Relaxed structures from a DFT study of Ti(NH2)Cl2 adsorbed on N/Ti-terminated TiN(100)

They can include metastable forms and reference structures, such as a clean host or a free molecule. Learned potentials proposed many of the starting structures, and made any amorphous part.

A slab (Cl2H2N49Ti49, net moment 1 μB), relaxed in rev-vdW-DF2 with the first 48 atoms held:
102
Lattice="10.7848 0 0 -4.148 9.9552 0 0 0 22.5" pbc="T T F"
N 0.01 0 6
Ti 2.084 0.415 6
N 4.158 0.83 6
Ti 6.232 1.244 6
N 8.306 1.659 6
Ti -0.405 2.074 6
N 1.669 2.489 6
Ti 3.743 2.904 6
N 5.817 3.318 6
Ti 7.891 3.733 6
N -0.82 4.148 6
Ti 1.254 4.563 6
N 3.328 4.978 6
Ti 5.402 5.392 6
N 7.476 5.807 6
Ti -1.234 6.222 6
N 0.84 6.637 6
Ti 2.914 7.052 6
N 4.988 7.466 6
Ti 7.062 7.881 6
N -1.649 8.296 6
Ti 0.425 8.711 6
N 2.499 9.126 6
Ti 4.573 9.54 6
Ti 0.01 0 8.115
N 2.084 0.415 8.115
Ti 4.158 0.83 8.115
N 6.232 1.244 8.115
Ti 8.306 1.659 8.115
N -0.405 2.074 8.115
Ti 1.669 2.489 8.115
N 3.743 2.904 8.115
Ti 5.817 3.318 8.115
N 7.891 3.733 8.115
Ti -0.82 4.148 8.115
N 1.254 4.563 8.115
Ti 3.328 4.978 8.115
N 5.402 5.392 8.115
Ti 7.476 5.807 8.115
N -1.234 6.222 8.115
Ti 0.84 6.637 8.115
N 2.914 7.052 8.115
Ti 4.988 7.466 8.115
N 7.062 7.881 8.115
Ti -1.649 8.296 8.115
N 0.425 8.711 8.115
Ti 2.499 9.126 8.115
N 4.573 9.54 8.115
N 0.013 0.001 10.238
Ti 2.11 0.421 10.223
Ti -0.428 2.066 10.225
N 1.671 2.488 10.242
Ti 3.774 2.882 10.235
Ti 7.875 3.706 10.233
N -0.822 4.147 10.241
Ti 1.261 4.56 10.21
N 3.329 4.971 10.24
Ti 5.404 5.366 10.223
N 7.478 5.805 10.24
Ti -1.231 6.221 10.21
N 0.839 6.637 10.238
Ti 2.912 7.055 10.211
N 4.989 7.465 10.237
Ti 7.059 7.888 10.207
N -1.649 8.296 10.237
Ti 0.428 8.733 10.226
Ti 4.554 9.565 10.216
N 4.163 0.831 10.252
N 8.299 1.658 10.253
N 5.818 3.314 10.255
N 2.497 9.133 10.255
Ti 6.229 1.26 10.36
Ti 1.654 2.501 12.226
Ti -0.816 4.164 12.232
Ti 3.311 4.986 12.23
Ti 7.491 5.821 12.229
Ti 0.825 6.62 12.227
Ti 5.007 7.463 12.223
Ti -1.654 8.279 12.224
Ti -4.124 9.941 12.224
Ti 8.396 1.663 12.332
N 5.397 5.438 12.338
Ti 2.515 9.03 12.271
N 4.585 9.519 12.343
N 2.063 0.407 12.371
Ti 4.085 0.808 12.377
N 6.244 1.249 12.432
N -0.377 2.08 12.36
N 3.719 2.915 12.352
Ti 5.798 3.411 12.353
N 7.908 3.758 12.362
N 1.252 4.563 12.378
N -1.234 6.221 12.381
N 2.913 7.043 12.383
N 7.064 7.88 12.376
N 0.419 8.684 12.369
Ti 6.191 1.423 14.339
N 4.296 0.715 14.585
Cl 5.61 3.626 14.938
H -0.03 9.706 14.88
Cl 8.446 1.431 14.958
H 3.666 1.332 15.108

A slab (Cl2H2N49Ti49), relaxed in rev-vdW-DF2 with the first 48 atoms held:
102
Lattice="10.7848 0 0 -4.148 9.9552 0 0 0 22.5" pbc="T T F"
N 0.01 0 6
Ti 2.084 0.415 6
N 4.158 0.83 6
Ti 6.232 1.244 6
N 8.306 1.659 6
Ti -0.405 2.074 6
N 1.669 2.489 6
Ti 3.743 2.904 6
N 5.817 3.318 6
Ti 7.891 3.733 6
N -0.82 4.148 6
Ti 1.254 4.563 6
N 3.328 4.978 6
Ti 5.402 5.392 6
N 7.476 5.807 6
Ti -1.234 6.222 6
N 0.84 6.637 6
Ti 2.914 7.052 6
N 4.988 7.466 6
Ti 7.062 7.881 6
N -1.649 8.296 6
Ti 0.425 8.711 6
N 2.499 9.126 6
Ti 4.573 9.54 6
Ti 0.01 0 8.115
N 2.084 0.415 8.115
Ti 4.158 0.83 8.115
N 6.232 1.244 8.115
Ti 8.306 1.659 8.115
N -0.405 2.074 8.115
Ti 1.669 2.489 8.115
N 3.743 2.904 8.115
Ti 5.817 3.318 8.115
N 7.891 3.733 8.115
Ti -0.82 4.148 8.115
N 1.254 4.563 8.115
Ti 3.328 4.978 8.115
N 5.402 5.392 8.115
Ti 7.476 5.807 8.115
N -1.234 6.222 8.115
Ti 0.84 6.637 8.115
N 2.914 7.052 8.115
Ti 4.988 7.466 8.115
N 7.062 7.881 8.115
Ti -1.649 8.296 8.115
N 0.425 8.711 8.115
Ti 2.499 9.126 8.115
N 4.573 9.54 8.115
N 0.01 0.003 10.238
Ti 2.084 0.39 10.225
N 4.158 0.826 10.243
Ti 6.231 1.249 10.21
N 8.305 1.657 10.237
Ti -0.408 2.091 10.224
N 1.668 2.49 10.243
Ti 3.738 2.909 10.209
N 5.816 3.318 10.236
Ti 7.906 3.737 10.22
Ti 1.229 4.589 10.238
N 3.322 4.977 10.237
Ti 5.402 5.39 10.209
N 0.839 6.638 10.243
Ti 2.884 7.04 10.221
N 4.985 7.467 10.238
Ti 7.092 7.881 10.217
Ti 0.405 8.681 10.236
N 2.496 9.126 10.239
Ti 4.58 9.543 10.207
N -0.82 4.153 10.26
N 7.484 5.809 10.252
N -1.648 8.29 10.259
Ti -1.215 6.228 10.375
Ti 10.775 0.005 12.226
Ti 4.17 0.842 12.231
Ti 8.29 1.65 12.227
Ti 1.684 2.481 12.23
Ti 5.811 3.301 12.226
Ti 3.344 4.964 12.224
Ti 7.392 5.787 12.247
Ti 4.978 7.481 12.221
Ti 2.506 9.145 12.222
Ti -0.822 4.069 12.338
N 2.948 7.061 12.348
Ti -1.678 8.368 12.339
N 2.078 0.441 12.359
N 6.23 1.245 12.381
N -0.404 2.048 12.359
N 3.744 2.901 12.379
N 7.868 3.72 12.355
N 1.275 4.544 12.367
N 5.396 5.39 12.38
N -1.24 6.22 12.45
Ti 0.906 6.651 12.368
N 7.036 7.881 12.353
N 0.439 8.739 12.369
N 4.569 9.54 12.377
Ti -1.075 6.258 14.382
N 0.888 6.644 14.54
Cl -1.018 4.023 15.007
H 1.472 5.91 14.952
H 1.144 7.544 14.959
Cl -1.882 8.34 15.006

A slab (Cl2H2N49Ti49, net moment 0.6 μB), relaxed in rev-vdW-DF2 with the first 48 atoms held:
102
Lattice="10.7848 0 0 -4.148 9.9552 0 0 0 22.5" pbc="T T F"
N 0.01 0 6
Ti 2.084 0.415 6
N 4.158 0.83 6
Ti 6.232 1.244 6
N 8.306 1.659 6
Ti -0.405 2.074 6
N 1.669 2.489 6
Ti 3.743 2.904 6
N 5.817 3.318 6
Ti 7.891 3.733 6
N -0.82 4.148 6
Ti 1.254 4.563 6
N 3.328 4.978 6
Ti 5.402 5.392 6
N 7.476 5.807 6
Ti -1.234 6.222 6
N 0.84 6.637 6
Ti 2.914 7.052 6
N 4.988 7.466 6
Ti 7.062 7.881 6
N -1.649 8.296 6
Ti 0.425 8.711 6
N 2.499 9.126 6
Ti 4.573 9.54 6
Ti 0.01 0 8.115
N 2.084 0.415 8.115
Ti 4.158 0.83 8.115
N 6.232 1.244 8.115
Ti 8.306 1.659 8.115
N -0.405 2.074 8.115
Ti 1.669 2.489 8.115
N 3.743 2.904 8.115
Ti 5.817 3.318 8.115
N 7.891 3.733 8.115
Ti -0.82 4.148 8.115
N 1.254 4.563 8.115
Ti 3.328 4.978 8.115
N 5.402 5.392 8.115
Ti 7.476 5.807 8.115
N -1.234 6.222 8.115
Ti 0.84 6.637 8.115
N 2.914 7.052 8.115
Ti 4.988 7.466 8.115
N 7.062 7.881 8.115
Ti -1.649 8.296 8.115
N 0.425 8.711 8.115
Ti 2.499 9.126 8.115
N 4.573 9.54 8.115
Ti -0.387 2.082 10.13
Ti 2.066 0.436 10.231
N 4.164 0.822 10.242
Ti 6.25 1.245 10.214
N 8.319 1.665 10.246
Ti 3.712 2.904 10.216
N 5.812 3.318 10.237
Ti 7.9 3.722 10.209
N -0.824 4.141 10.221
Ti 5.387 5.394 10.21
N 7.468 5.815 10.238
Ti -1.213 6.215 10.211
Ti 2.888 7.043 10.224
N 4.982 7.473 10.24
Ti 7.059 7.903 10.211
N -1.648 8.298 10.244
Ti 0.432 8.686 10.222
N 2.504 9.125 10.243
Ti 4.587 9.561 10.233
N 0.013 0.013 10.259
N 1.663 2.482 10.257
Ti 1.238 4.535 10.336
N 3.315 4.975 10.251
N 0.837 6.624 10.265
Ti 4.189 0.794 12.227
Ti 5.814 3.312 12.221
Ti -0.968 4.201 12.249
Ti 3.391 5.009 12.247
Ti 7.431 5.834 12.223
Ti 4.976 7.49 12.23
Ti -1.65 8.295 12.232
Ti 2.519 9.126 12.235
Ti 8.295 1.655 12.265
N 3.77 2.889 12.326
Ti 0.834 6.675 12.34
Ti 6.652 9.912 12.289
N 2.099 0.383 12.371
N 6.255 1.246 12.374
Ti 1.79 2.41 12.37
N 7.846 3.749 12.386
N 1.234 4.53 12.428
N 5.393 5.4 12.38
N -1.272 6.222 12.354
N 2.919 7.048 12.379
N 7.052 7.908 12.376
N 0.432 8.71 12.378
N 4.587 9.564 12.411
N -0.456 2.264 13.194
Ti 0.712 4.041 14.262
N -0.724 2.491 14.685
H 9.059 2.659 14.83
Cl 2.22 2.351 14.993
Cl 0.77 6.258 15.035
H -0.412 1.69 15.254
